Relaxed structures from a DFT study of an adatom of Y on free-standing monolayer 2H-MoSe2

They can include metastable forms and reference structures, such as a clean host or a free molecule. Learned potentials proposed many of the starting structures, and made any amorphous part.

A slab (Mo36Se72Y, net moment 1 μB), relaxed in r2SCAN+rVV10:
109
Lattice="19.822 0 0 -9.911 17.1663 0 0 0 19" pbc="T T F"
Se 8.267 16.202 6.162
Se 0.019 1.939 6.262
Se 16.507 1.903 6.28
Se -1.656 4.781 6.348
Se 3.285 13.338 6.348
Se 6.584 13.31 6.262
Se 9.917 13.328 6.292
Se -8.242 16.209 6.291
Se 4.946 16.214 6.279
Se 3.314 1.907 6.371
Se 6.612 1.904 6.401
Se 9.912 1.903 6.401
Se 13.213 1.902 6.374
Se 1.662 4.767 6.372
Se 4.961 4.764 6.397
Se 8.262 4.76 6.408
Se 11.561 4.759 6.401
Se 14.858 4.755 6.377
Se -3.312 7.628 6.381
Se -0.001 7.629 6.378
Se 3.306 7.621 6.391
Se 6.609 7.617 6.397
Se 9.91 7.617 6.401
Se 13.208 7.618 6.397
Se -4.962 10.483 6.385
Se -1.658 10.487 6.385
Se 1.646 10.481 6.378
Se 4.956 10.472 6.372
Se 8.258 10.472 6.371
Se 11.553 10.477 6.381
Se -6.603 13.342 6.359
Se -0.009 13.349 6.381
Se -3.306 13.35 6.385
Se -4.955 16.217 6.381
Se -1.651 16.213 6.397
Se 1.652 16.216 6.376
Mo 19.755 0.021 7.844
Mo 8.202 14.344 7.844
Mo 18.174 2.822 7.95
Mo 4.985 14.311 7.95
Mo 6.684 17.113 7.861
Mo 3.275 0.001 8.012
Mo 1.635 2.837 8.006
Mo 14.892 2.823 8.01
Mo -0.002 5.708 8.021
Mo 3.3 5.712 8.047
Mo 16.516 5.707 8.024
Mo -1.655 8.575 8.037
Mo 1.65 8.577 8.04
Mo 4.957 8.581 8.047
Mo 14.862 8.577 8.046
Mo -3.312 11.442 8.042
Mo -0.001 11.441 8.037
Mo 3.309 11.442 8.021
Mo 13.201 11.446 8.031
Mo 6.614 11.461 8.006
Mo 9.89 11.458 8.012
Mo -4.97 14.306 8.031
Mo -1.655 14.302 8.046
Mo 1.658 14.304 8.024
Mo 11.533 14.316 7.968
Mo 3.343 17.153 8.009
Mo 11.573 2.848 8.052
Mo 4.95 2.854 8.05
Mo 8.262 2.853 8.063
Mo 6.607 5.715 8.061
Mo 9.914 5.714 8.063
Mo 13.22 5.705 8.051
Mo 8.256 8.581 8.05
Mo 11.558 8.582 8.053
Mo -3.311 17.161 8.053
Mo 0.011 17.16 8.051
Se -0.071 1.821 9.629
Se 16.601 1.78 9.616
Se -1.655 4.714 9.649
Se 3.343 13.371 9.649
Se 6.641 13.447 9.628
Se 9.831 13.454 9.61
Se -8.394 16.221 9.61
Se 5.099 16.193 9.616
Se 3.275 1.893 9.681
Se 6.599 1.898 9.714
Se 9.924 1.894 9.714
Se 13.251 1.879 9.683
Se 1.633 4.735 9.681
Se 14.89 4.723 9.685
Se 4.946 4.76 9.711
Se 8.26 4.761 9.721
Se 11.575 4.753 9.714
Se -3.303 7.61 9.693
Se -0.005 7.61 9.689
Se 3.299 7.626 9.701
Se 6.604 7.632 9.711
Se 9.909 7.631 9.714
Se 13.216 7.621 9.706
Se -4.97 10.493 9.696
Se -1.654 10.485 9.694
Se 1.66 10.494 9.689
Se 4.969 10.514 9.681
Se 8.251 10.513 9.681
Se 11.539 10.514 9.688
Se -6.653 13.371 9.663
Se -3.319 13.352 9.696
Se 0.011 13.351 9.692
Se -4.994 16.211 9.688
Se -1.65 16.205 9.706
Se 1.696 16.205 9.685
Y 8.385 16.135 10.513
Se 7.617 16.562 12.838

A slab (Mo36Se72Y, net moment 1 μB), relaxed in HSE06:
109
Lattice="19.6876 0 0 -9.8438 17.05 0 0 0 19" pbc="T T F"
Se 8.212 16.098 6.123
Se 0.019 1.928 6.209
Se 16.394 1.891 6.231
Se 6.543 13.228 6.21
Se 9.85 13.244 6.237
Se -8.185 16.105 6.237
Se 4.918 16.114 6.231
Se 3.292 1.9 6.311
Se 6.567 1.897 6.337
Se 9.846 1.897 6.337
Se 13.124 1.895 6.316
Se 1.651 4.74 6.31
Se 4.928 4.737 6.333
Se 8.206 4.734 6.343
Se 11.483 4.733 6.337
Se 14.758 4.728 6.316
Se -1.645 4.752 6.289
Se -3.289 7.582 6.318
Se 0 7.583 6.314
Se 3.284 7.576 6.326
Se 6.564 7.572 6.333
Se 9.844 7.572 6.337
Se 13.12 7.572 6.334
Se -4.927 10.418 6.322
Se -1.646 10.422 6.321
Se 1.636 10.417 6.314
Se 4.924 10.408 6.31
Se 8.203 10.407 6.311
Se 11.476 10.413 6.319
Se -6.557 13.258 6.299
Se -3.282 13.266 6.322
Se -0.007 13.265 6.317
Se 3.265 13.256 6.289
Se -4.92 16.113 6.319
Se -1.639 16.11 6.334
Se 1.644 16.113 6.316
Mo 19.627 0.026 7.79
Mo 8.15 14.248 7.79
Mo 6.639 17.005 7.812
Mo 3.257 0.008 7.946
Mo 1.626 2.825 7.94
Mo 14.787 2.811 7.947
Mo 18.05 2.811 7.889
Mo 6.569 11.387 7.94
Mo 9.825 11.383 7.946
Mo 4.949 14.221 7.889
Mo 11.459 14.223 7.905
Mo 3.318 17.046 7.947
Mo 6.557 0.001 7.982
Mo 9.855 0 7.981
Mo 4.918 2.842 7.98
Mo 8.206 2.84 7.992
Mo 11.494 2.836 7.983
Mo -0.001 5.676 7.952
Mo 3.279 5.68 7.976
Mo 6.563 5.683 7.989
Mo 9.846 5.681 7.992
Mo 13.13 5.673 7.981
Mo 16.405 5.675 7.956
Mo -1.643 8.523 7.967
Mo 1.639 8.525 7.969
Mo 4.924 8.528 7.976
Mo 8.201 8.528 7.98
Mo 11.48 8.529 7.982
Mo 14.763 8.525 7.975
Mo -3.288 11.37 7.971
Mo 0.001 11.37 7.967
Mo 3.287 11.37 7.952
Mo 13.113 11.373 7.962
Mo -4.934 14.215 7.962
Mo -1.642 14.211 7.975
Mo 1.647 14.213 7.956
Se 16.484 1.788 9.55
Se 9.773 13.36 9.54
Se -8.324 16.115 9.54
Se 5.053 16.088 9.55
Se -0.065 1.825 9.559
Se 3.256 1.888 9.607
Se 6.556 1.892 9.636
Se 9.855 1.889 9.637
Se 13.156 1.876 9.612
Se -1.642 4.693 9.576
Se 1.624 4.712 9.605
Se 4.914 4.735 9.633
Se 8.204 4.735 9.642
Se 11.495 4.729 9.637
Se 14.787 4.702 9.611
Se -3.28 7.566 9.616
Se -0.003 7.566 9.612
Se 3.277 7.58 9.623
Se 6.56 7.586 9.633
Se 9.842 7.585 9.636
Se 13.127 7.575 9.628
Se -4.934 10.427 9.619
Se -1.642 10.42 9.616
Se 1.649 10.428 9.612
Se 4.934 10.446 9.605
Se 8.196 10.444 9.607
Se 11.464 10.446 9.613
Se -6.602 13.283 9.589
Se -3.294 13.267 9.619
Se 0.011 13.266 9.615
Se 3.317 13.283 9.576
Se 6.59 13.352 9.559
Se -4.955 16.107 9.612
Se -1.638 16.102 9.628
Se 1.681 16.101 9.611
Y 8.326 16.032 10.529
Se 7.676 16.392 12.877

A slab (Mo36Se72Y, charge -1, net moment 4 μB), relaxed in HSE06:
109
Lattice="19.6876 0 0 -9.8438 17.05 0 0 0 19" pbc="T T F"
Se 3.31 1.911 6.882
Se 6.565 1.9 6.907
Se 9.844 1.894 6.898
Se 13.123 1.9 6.907
Se 16.379 1.911 6.882
Se -1.639 4.742 6.918
Se 1.639 4.742 6.918
Se 4.927 4.736 6.907
Se 8.204 4.737 6.898
Se 11.484 4.737 6.898
Se 14.76 4.736 6.907
Se -3.28 7.579 6.898
Se 0 7.581 6.899
Se 3.28 7.579 6.898
Se 6.562 7.578 6.898
Se 9.844 7.577 6.898
Se 13.126 7.578 6.898
Se -4.92 10.42 6.898
Se -1.639 10.42 6.898
Se 1.64 10.42 6.897
Se 4.92 10.42 6.898
Se 8.207 10.415 6.907
Se 11.481 10.415 6.907
Se 9.844 13.229 6.882
Se -6.557 13.26 6.918
Se -3.278 13.26 6.898
Se 0 13.26 6.897
Se 3.279 13.26 6.898
Se 6.557 13.26 6.918
Se -4.918 16.099 6.918
Se -1.64 16.102 6.898
Se 1.64 16.102 6.898
Se 4.918 16.099 6.918
Se 0 1.895 6.992
Se -8.202 16.102 6.992
Se 8.203 16.102 6.992
Mo 9.844 -0.001 8.546
Mo 8.209 2.844 8.549
Mo 11.479 2.845 8.549
Mo 6.568 5.687 8.55
Mo 9.844 5.684 8.547
Mo 13.12 5.687 8.55
Mo -4.92 8.526 8.547
Mo -1.637 8.53 8.549
Mo 1.637 8.53 8.549
Mo 4.921 8.526 8.547
Mo 8.203 8.519 8.55
Mo 11.485 8.519 8.55
Mo -3.275 11.368 8.549
Mo 0 11.367 8.547
Mo 3.276 11.368 8.549
Mo -1.638 14.203 8.549
Mo 1.639 14.203 8.549
Mo 0 0 8.646
Mo 6.578 0.006 8.553
Mo 13.11 0.006 8.553
Mo 3.329 0.082 8.574
Mo 16.359 0.082 8.574
Mo 1.735 2.842 8.574
Mo 4.927 2.845 8.567
Mo 14.761 2.845 8.567
Mo 17.953 2.843 8.574
Mo 0 5.709 8.561
Mo 3.294 5.694 8.553
Mo 16.393 5.694 8.553
Mo 6.56 11.35 8.553
Mo 9.844 11.361 8.567
Mo 13.128 11.351 8.553
Mo 8.25 14.126 8.574
Mo 11.437 14.126 8.574
Mo -4.899 14.196 8.561
Mo 4.9 14.196 8.561
Se 6.58 1.898 10.205
Se 9.844 1.893 10.197
Se 13.108 1.898 10.204
Se 4.934 4.75 10.205
Se 8.207 4.738 10.198
Se 11.481 4.738 10.198
Se 14.754 4.75 10.205
Se -1.657 4.765 10.204
Se 1.657 4.765 10.203
Se -3.283 7.587 10.198
Se 0 7.595 10.207
Se 3.284 7.587 10.198
Se 6.561 7.579 10.197
Se 9.844 7.574 10.198
Se 13.127 7.579 10.197
Se -4.915 10.413 10.198
Se -1.638 10.421 10.198
Se 1.638 10.421 10.198
Se 4.915 10.413 10.198
Se 8.198 10.403 10.205
Se 11.49 10.403 10.205
Se -6.546 13.233 10.203
Se 6.546 13.233 10.204
Se -3.266 13.253 10.207
Se 0 13.258 10.198
Se 3.267 13.253 10.207
Se -4.889 16.103 10.203
Se -1.632 16.1 10.198
Se 1.632 16.1 10.198
Se 4.89 16.103 10.203
Se 3.316 1.914 10.274
Se 16.372 1.915 10.274
Se 0 1.977 10.256
Se 9.844 13.221 10.274
Se -8.132 16.062 10.255
Se 8.132 16.062 10.255
Y 0.001 0 12.118

A slab (Mo36Se72Y, charge +2, net moment 1 μB), relaxed in rev-vdW-DF2:
109
Lattice="19.8217 0 0 -9.9108 17.1661 0 0 0 19" pbc="T T F"
Se 3.312 1.913 6.9
Se 6.606 1.914 6.885
Se 9.913 1.913 6.873
Se 13.219 1.915 6.89
Se 16.519 1.911 6.918
Se -1.655 4.755 6.908
Se 1.655 4.757 6.903
Se 4.96 4.765 6.886
Se 8.263 4.771 6.872
Se 11.564 4.771 6.875
Se 14.865 4.765 6.892
Se -3.306 7.624 6.882
Se 0 7.616 6.886
Se 3.307 7.625 6.876
Se 6.613 7.628 6.874
Se 9.913 7.63 6.875
Se 13.212 7.628 6.878
Se -4.962 10.491 6.882
Se -1.655 10.488 6.876
Se 1.655 10.489 6.874
Se 4.962 10.489 6.877
Se 8.268 10.491 6.891
Se 11.558 10.491 6.893
Se -6.621 13.354 6.909
Se -3.315 13.358 6.885
Se 0 13.355 6.873
Se 3.316 13.358 6.884
Se 6.623 13.352 6.906
Se 9.914 13.352 6.922
Se -4.963 16.222 6.902
Se -1.653 16.217 6.874
Se 1.654 16.219 6.876
Se 4.964 16.225 6.904
Se 0.001 1.89 6.969
Se -8.272 16.221 6.969
Se 8.268 16.217 6.971
Mo 9.911 0.005 8.548
Mo 9.912 5.723 8.549
Mo 4.96 8.58 8.549
Mo 0.001 11.445 8.545
Mo 3.308 11.443 8.55
Mo -1.652 14.31 8.549
Mo 1.653 14.31 8.549
Mo 3.323 0.036 8.596
Mo 6.618 0.007 8.559
Mo 13.204 0.007 8.564
Mo 16.493 0.021 8.608
Mo 1.692 2.858 8.597
Mo 4.964 2.866 8.576
Mo 8.264 2.868 8.551
Mo 11.559 2.867 8.553
Mo 14.858 2.867 8.582
Mo 18.147 2.869 8.61
Mo -0.001 5.714 8.573
Mo 3.315 5.727 8.56
Mo 6.615 5.723 8.551
Mo 13.209 5.724 8.556
Mo 16.511 5.725 8.569
Mo -1.653 8.581 8.553
Mo 1.656 8.581 8.55
Mo 8.262 8.577 8.555
Mo 11.562 8.577 8.557
Mo 14.863 8.581 8.554
Mo -3.306 11.444 8.553
Mo 6.608 11.432 8.566
Mo 9.912 11.434 8.584
Mo 13.214 11.436 8.57
Mo -4.962 14.308 8.573
Mo 4.963 14.309 8.572
Mo 8.262 14.274 8.61
Mo 11.561 14.281 8.612
Mo -0.001 -0.001 8.66
Se 6.631 1.914 10.235
Se 9.91 1.911 10.225
Se 13.191 1.914 10.24
Se 1.675 4.797 10.246
Se 4.973 4.785 10.236
Se 8.265 4.772 10.226
Se 11.556 4.772 10.228
Se 14.85 4.786 10.243
Se -3.307 7.641 10.232
Se 0.003 7.639 10.23
Se 3.31 7.639 10.228
Se 6.609 7.627 10.226
Se 9.911 7.621 10.229
Se 13.213 7.628 10.23
Se -4.946 10.481 10.232
Se -1.648 10.493 10.223
Se 1.651 10.492 10.22
Se 4.947 10.478 10.229
Se 8.253 10.466 10.242
Se 11.57 10.467 10.244
Se -3.294 13.35 10.229
Se 3.295 13.347 10.228
Se 0.001 13.351 10.22
Se -4.918 16.218 10.245
Se -1.64 16.213 10.227
Se 1.637 16.212 10.227
Se 3.338 1.928 10.28
Se 16.486 1.93 10.28
Se 0.013 1.979 10.302
Se -1.666 4.803 10.258
Se -6.582 13.32 10.259
Se 6.581 13.313 10.255
Se 9.914 13.313 10.281
Se -8.186 16.188 10.298
Se 4.91 16.21 10.253
Se 8.178 16.168 10.281
Y 0.004 0 12.129

A slab (Mo36Se72Y, charge +1, net moment 2 μB), relaxed in rev-vdW-DF2:
109
Lattice="19.8217 0 0 -9.9108 17.1661 0 0 0 19" pbc="T T F"
Se 6.605 1.912 6.846
Se 9.911 1.91 6.836
Se 13.216 1.912 6.846
Se 4.957 4.764 6.845
Se 8.26 4.769 6.833
Se 11.562 4.769 6.833
Se 14.865 4.764 6.845
Se -3.304 7.627 6.837
Se 0 7.618 6.846
Se 3.304 7.627 6.838
Se 6.609 7.628 6.835
Se 9.911 7.629 6.834
Se 13.213 7.628 6.835
Se -4.959 10.492 6.839
Se -1.654 10.491 6.837
Se 1.654 10.491 6.837
Se 4.959 10.492 6.839
Se 8.263 10.491 6.846
Se 11.559 10.491 6.846
Se -3.314 13.358 6.847
Se 0 13.355 6.838
Se 3.314 13.359 6.847
Se -1.654 16.216 6.838
Se 1.654 16.216 6.838
Se 0 1.879 6.925
Se 3.308 1.907 6.86
Se 16.513 1.907 6.86
Se -1.653 4.758 6.857
Se 1.653 4.758 6.857
Se -6.621 13.358 6.863
Se 6.621 13.358 6.864
Se 9.911 13.353 6.87
Se -8.279 16.227 6.926
Se -4.967 16.223 6.864
Se 4.967 16.223 6.865
Se 8.28 16.227 6.926
Mo 6.616 0.006 8.521
Mo 9.911 0.003 8.51
Mo 13.205 0.006 8.521
Mo 1.688 2.862 8.548
Mo 4.961 2.864 8.531
Mo 8.262 2.866 8.512
Mo 11.56 2.866 8.512
Mo 14.861 2.864 8.531
Mo 18.134 2.862 8.547
Mo 0 5.714 8.528
Mo 3.311 5.726 8.519
Mo 6.613 5.723 8.511
Mo 9.911 5.722 8.507
Mo 13.209 5.723 8.511
Mo 16.511 5.726 8.518
Mo -1.654 8.583 8.511
Mo 1.654 8.583 8.511
Mo 4.958 8.582 8.509
Mo 8.26 8.578 8.511
Mo 11.561 8.578 8.511
Mo 14.864 8.582 8.509
Mo -3.306 11.444 8.512
Mo 0 11.445 8.509
Mo 3.306 11.444 8.513
Mo 6.608 11.436 8.521
Mo 9.911 11.433 8.531
Mo 13.214 11.436 8.521
Mo -4.961 14.308 8.532
Mo -1.652 14.309 8.513
Mo 1.652 14.309 8.513
Mo 4.961 14.308 8.532
Mo 0 -0.002 8.634
Mo 3.318 0.032 8.559
Mo 16.504 0.033 8.559
Mo 8.267 14.283 8.556
Mo 11.554 14.282 8.555
Se 3.329 1.93 10.24
Se 6.624 1.914 10.195
Se 9.911 1.911 10.184
Se 13.198 1.914 10.195
Se 16.493 1.93 10.24
Se -1.669 4.793 10.205
Se 1.669 4.793 10.205
Se 4.968 4.781 10.193
Se 8.264 4.772 10.184
Se 11.558 4.772 10.184
Se 14.854 4.781 10.193
Se -3.307 7.637 10.186
Se 0 7.635 10.187
Se 3.307 7.637 10.186
Se 6.609 7.628 10.184
Se 9.911 7.624 10.184
Se 13.213 7.627 10.184
Se -4.95 10.482 10.187
Se -1.651 10.492 10.183
Se 1.651 10.492 10.183
Se 4.95 10.482 10.187
Se 8.255 10.472 10.194
Se 11.567 10.471 10.194
Se -6.59 13.324 10.209
Se -3.297 13.348 10.19
Se 3.297 13.348 10.19
Se 6.59 13.324 10.209
Se 9.911 13.312 10.233
Se 0 13.35 10.183
Se -4.921 16.216 10.206
Se -1.642 16.213 10.188
Se 1.642 16.213 10.188
Se 4.922 16.216 10.206
Se 0 1.982 10.272
Se -8.183 16.181 10.262
Se 8.184 16.181 10.262
Y 0.001 0.052 12.167

A slab (Mo36Se72Y, net moment 3 μB), relaxed in rev-vdW-DF2:
109
Lattice="19.8217 0 0 -9.9108 17.1661 0 0 0 19" pbc="T T F"
Se 3.308 1.909 6.841
Se 6.603 1.909 6.846
Se 9.911 1.908 6.84
Se 13.218 1.909 6.846
Se 16.514 1.909 6.841
Se 4.955 4.764 6.846
Se 8.259 4.768 6.837
Se 11.562 4.768 6.837
Se 14.866 4.764 6.846
Se -3.303 7.628 6.841
Se 0 7.621 6.849
Se 3.303 7.628 6.841
Se 6.608 7.629 6.84
Se 9.911 7.628 6.837
Se 13.213 7.629 6.84
Se -4.956 10.491 6.841
Se -1.652 10.49 6.842
Se 1.652 10.49 6.842
Se 4.956 10.491 6.841
Se 8.263 10.493 6.846
Se 11.559 10.492 6.846
Se 9.911 13.346 6.841
Se -3.311 13.355 6.849
Se 0 13.351 6.842
Se 3.311 13.355 6.849
Se -1.653 16.212 6.841
Se 1.653 16.212 6.841
Se 0 1.887 6.904
Se -1.653 4.762 6.853
Se 1.653 4.761 6.853
Se -6.614 13.353 6.853
Se 6.613 13.353 6.853
Se -8.277 16.222 6.904
Se -4.961 16.216 6.853
Se 4.96 16.216 6.853
Se 8.276 16.222 6.904
Mo 3.319 0.033 8.534
Mo 6.614 0.003 8.518
Mo 9.911 0 8.513
Mo 13.208 0.003 8.518
Mo 16.503 0.033 8.534
Mo 1.688 2.858 8.534
Mo 4.952 2.859 8.526
Mo 8.26 2.864 8.513
Mo 11.561 2.865 8.513
Mo 14.869 2.859 8.526
Mo 18.134 2.858 8.534
Mo 0 5.715 8.526
Mo 3.309 5.726 8.518
Mo 6.611 5.721 8.513
Mo 9.911 5.722 8.51
Mo 13.21 5.721 8.512
Mo 16.512 5.726 8.518
Mo -4.956 8.582 8.512
Mo -1.653 8.584 8.516
Mo 1.653 8.584 8.516
Mo 4.956 8.582 8.513
Mo 8.261 8.58 8.513
Mo 11.56 8.58 8.513
Mo -3.304 11.442 8.516
Mo 0 11.444 8.515
Mo 3.303 11.442 8.516
Mo 6.606 11.437 8.518
Mo 9.911 11.447 8.526
Mo 13.215 11.437 8.518
Mo -4.961 14.308 8.526
Mo -1.651 14.305 8.516
Mo 1.65 14.305 8.516
Mo 4.961 14.308 8.526
Mo 8.28 14.275 8.534
Mo 11.542 14.275 8.534
Mo 0 0 8.604
Se 3.316 1.914 10.234
Se 6.616 1.91 10.191
Se 9.911 1.909 10.185
Se 13.206 1.91 10.191
Se 16.505 1.915 10.234
Se -1.667 4.783 10.198
Se 1.667 4.783 10.199
Se 4.962 4.774 10.191
Se 8.262 4.77 10.186
Se 11.559 4.77 10.186
Se 14.859 4.774 10.191
Se -3.307 7.633 10.188
Se 0 7.631 10.19
Se 3.306 7.633 10.188
Se 6.609 7.628 10.185
Se 9.911 7.625 10.186
Se 13.212 7.628 10.185
Se -4.953 10.485 10.188
Se -1.651 10.491 10.189
Se 1.65 10.491 10.189
Se 4.953 10.485 10.188
Se 8.257 10.481 10.191
Se 11.564 10.481 10.191
Se -6.602 13.33 10.198
Se 0 13.35 10.189
Se 6.602 13.331 10.199
Se 9.911 13.336 10.234
Se -3.302 13.35 10.189
Se 3.302 13.35 10.19
Se -4.935 16.218 10.198
Se -1.647 16.213 10.188
Se 1.647 16.213 10.188
Se 4.935 16.218 10.198
Se -0.001 1.967 10.259
Se -8.207 16.182 10.259
Se 8.207 16.183 10.259
Y 0.001 0 12.163

A slab (Mo36Se72Y, charge -1, net moment 2 μB), relaxed in r2SCAN+rVV10:
109
Lattice="19.822 0 0 -9.911 17.1663 0 0 0 19" pbc="T T F"
Se 3.306 1.911 6.85
Se 9.908 1.91 6.848
Se 16.51 1.912 6.849
Se 8.256 4.77 6.847
Se 11.56 4.77 6.848
Se 6.606 7.63 6.848
Se 9.908 7.631 6.848
Se 13.211 7.63 6.849
Se 9.909 13.348 6.849
Se -0.003 1.898 6.909
Se 6.603 1.91 6.856
Se 13.214 1.91 6.856
Se -1.656 4.769 6.861
Se 1.651 4.769 6.86
Se 4.953 4.767 6.856
Se 14.863 4.768 6.856
Se -3.305 7.631 6.851
Se -0.003 7.627 6.856
Se 3.3 7.631 6.851
Se -4.957 10.493 6.852
Se -1.655 10.492 6.851
Se 1.649 10.492 6.851
Se 4.951 10.493 6.851
Se 8.259 10.493 6.856
Se 11.558 10.493 6.856
Se -6.611 13.352 6.861
Se -3.31 13.355 6.857
Se -0.003 13.353 6.851
Se 3.305 13.355 6.856
Se 6.606 13.352 6.861
Se -8.268 16.219 6.907
Se -4.957 16.216 6.861
Se -1.654 16.212 6.851
Se 1.649 16.212 6.851
Se 4.952 16.216 6.86
Se 8.263 16.219 6.907
Mo 3.326 0.032 8.524
Mo 6.613 0.002 8.51
Mo 9.908 0.004 8.505
Mo 13.204 0.002 8.509
Mo 16.491 0.033 8.523
Mo 1.688 2.868 8.524
Mo 4.949 2.86 8.516
Mo 8.26 2.865 8.505
Mo 11.557 2.865 8.505
Mo 14.867 2.86 8.516
Mo 18.128 2.867 8.524
Mo -0.003 5.724 8.516
Mo 3.305 5.729 8.509
Mo 6.609 5.725 8.505
Mo 9.908 5.723 8.503
Mo 13.208 5.725 8.506
Mo 16.511 5.729 8.51
Mo -1.654 8.587 8.508
Mo 1.648 8.587 8.507
Mo 4.955 8.583 8.505
Mo 8.257 8.581 8.505
Mo 11.559 8.581 8.506
Mo 14.861 8.583 8.506
Mo -3.304 11.445 8.508
Mo -0.003 11.445 8.507
Mo 3.299 11.445 8.507
Mo 6.602 11.438 8.509
Mo 13.215 11.438 8.51
Mo 9.908 11.45 8.517
Mo -4.958 14.307 8.517
Mo -1.653 14.305 8.508
Mo 1.648 14.305 8.507
Mo 4.953 14.307 8.516
Mo 8.272 14.272 8.523
Mo 11.545 14.272 8.524
Mo 9.909 17.164 8.574
Se 3.314 1.916 10.201
Se 6.614 1.911 10.164
Se 9.908 1.911 10.161
Se 13.203 1.91 10.164
Se 16.502 1.916 10.201
Se -0.002 1.957 10.216
Se -1.668 4.786 10.172
Se 1.663 4.787 10.172
Se 4.959 4.777 10.164
Se 8.259 4.771 10.161
Se 11.558 4.771 10.161
Se 14.857 4.776 10.165
Se -3.308 7.636 10.163
Se -0.003 7.636 10.165
Se 3.303 7.636 10.162
Se 6.606 7.63 10.161
Se 9.908 7.628 10.161
Se 13.21 7.63 10.162
Se -4.955 10.488 10.163
Se -1.653 10.493 10.164
Se 1.648 10.493 10.164
Se 4.949 10.488 10.162
Se 8.254 10.484 10.165
Se 11.562 10.484 10.165
Se -6.603 13.333 10.172
Se 6.597 13.333 10.171
Se 9.908 13.339 10.201
Se -3.302 13.351 10.165
Se -0.003 13.351 10.164
Se 3.297 13.351 10.164
Se -8.218 16.19 10.218
Se -4.936 16.218 10.173
Se -1.649 16.213 10.163
Se 1.644 16.213 10.163
Se 4.931 16.217 10.172
Se 8.212 16.189 10.217
Y -0.002 0.001 12.153

A slab (Mo36Se72Y, charge -1), relaxed in rev-vdW-DF2:
109
Lattice="19.8217 0 0 -9.9108 17.1661 0 0 0 19" pbc="T T F"
Se 4.949 4.765 7.04
Se 8.259 4.762 7.029
Se 11.569 4.765 7.039
Se 6.602 7.632 7.029
Se 9.916 7.632 7.029
Se 8.259 10.498 7.039
Se 3.291 1.896 7.095
Se 6.602 1.896 7.053
Se 9.916 1.896 7.053
Se 13.227 1.896 7.095
Se 1.635 4.763 7.095
Se 14.883 4.763 7.095
Se -3.293 7.611 7.081
Se -0.011 7.611 7.081
Se 3.291 7.63 7.053
Se 13.227 7.63 7.053
Se -4.95 10.493 7.066
Se -1.652 10.483 7.075
Se 1.647 10.493 7.066
Se 4.948 10.501 7.053
Se 11.57 10.501 7.053
Se -6.618 13.37 7.081
Se -3.31 13.355 7.075
Se 0.006 13.355 7.075
Se 3.314 13.37 7.081
Se 6.604 13.369 7.095
Se 9.914 13.369 7.095
Se -4.977 16.212 7.081
Se -1.652 16.207 7.066
Se 1.673 16.212 7.081
Se 0.001 1.908 7.187
Se 16.517 1.908 7.186
Se -1.652 4.667 7.205
Se 8.259 16.211 7.187
Se -8.346 16.263 7.205
Se 5.043 16.263 7.204
Mo 4.969 2.871 8.731
Mo 8.259 2.86 8.711
Mo 11.549 2.871 8.73
Mo 3.319 5.729 8.731
Mo 6.611 5.724 8.701
Mo 9.907 5.724 8.701
Mo 13.199 5.729 8.73
Mo -4.95 8.586 8.739
Mo 1.646 8.586 8.739
Mo 4.955 8.583 8.711
Mo 8.259 8.578 8.701
Mo 11.563 8.583 8.71
Mo -6.601 11.447 8.739
Mo -3.303 11.445 8.742
Mo -0.001 11.445 8.742
Mo 3.298 11.447 8.739
Mo 6.609 11.427 8.731
Mo 9.909 11.427 8.731
Mo -1.652 14.304 8.742
Mo -3.304 17.159 8.739
Mo 0 17.159 8.739
Mo 3.33 0.008 8.787
Mo 13.188 0.008 8.786
Mo 1.709 2.894 8.796
Mo 14.81 2.893 8.796
Mo 0.02 5.741 8.787
Mo 16.498 5.741 8.787
Mo -1.652 8.581 8.756
Mo 8.259 14.24 8.796
Mo -4.957 14.306 8.756
Mo 1.653 14.306 8.756
Mo 4.949 14.278 8.786
Mo 11.569 14.278 8.787
Mo 16.63 0.064 8.891
Mo 19.71 0.064 8.892
Mo 18.169 2.732 8.892
Se 3.378 1.917 10.445
Se 6.624 1.914 10.396
Se 9.894 1.914 10.396
Se 13.14 1.917 10.444
Se 1.697 4.828 10.445
Se 4.982 4.784 10.397
Se 8.259 4.773 10.374
Se 11.537 4.783 10.397
Se 14.821 4.827 10.444
Se 3.318 7.641 10.396
Se 6.612 7.627 10.374
Se 9.907 7.627 10.374
Se 13.2 7.641 10.396
Se -3.308 7.656 10.441
Se 0.005 7.656 10.441
Se -4.955 10.491 10.413
Se -1.652 10.496 10.418
Se 1.652 10.491 10.413
Se 4.953 10.472 10.396
Se 8.259 10.46 10.397
Se 11.565 10.472 10.396
Se -6.587 13.334 10.441
Se -3.299 13.349 10.418
Se -0.005 13.349 10.418
Se 3.283 13.334 10.441
Se 6.578 13.283 10.444
Se 9.94 13.282 10.444
Se -4.93 16.203 10.442
Se -1.652 16.212 10.413
Se 1.627 16.203 10.441
Se -1.652 4.765 10.454
Se -8.262 16.214 10.454
Se 4.958 16.214 10.453
Se 0.249 2.051 10.698
Se 16.268 2.051 10.699
Se 8.259 15.924 10.699
Y 18.17 0.953 11.971
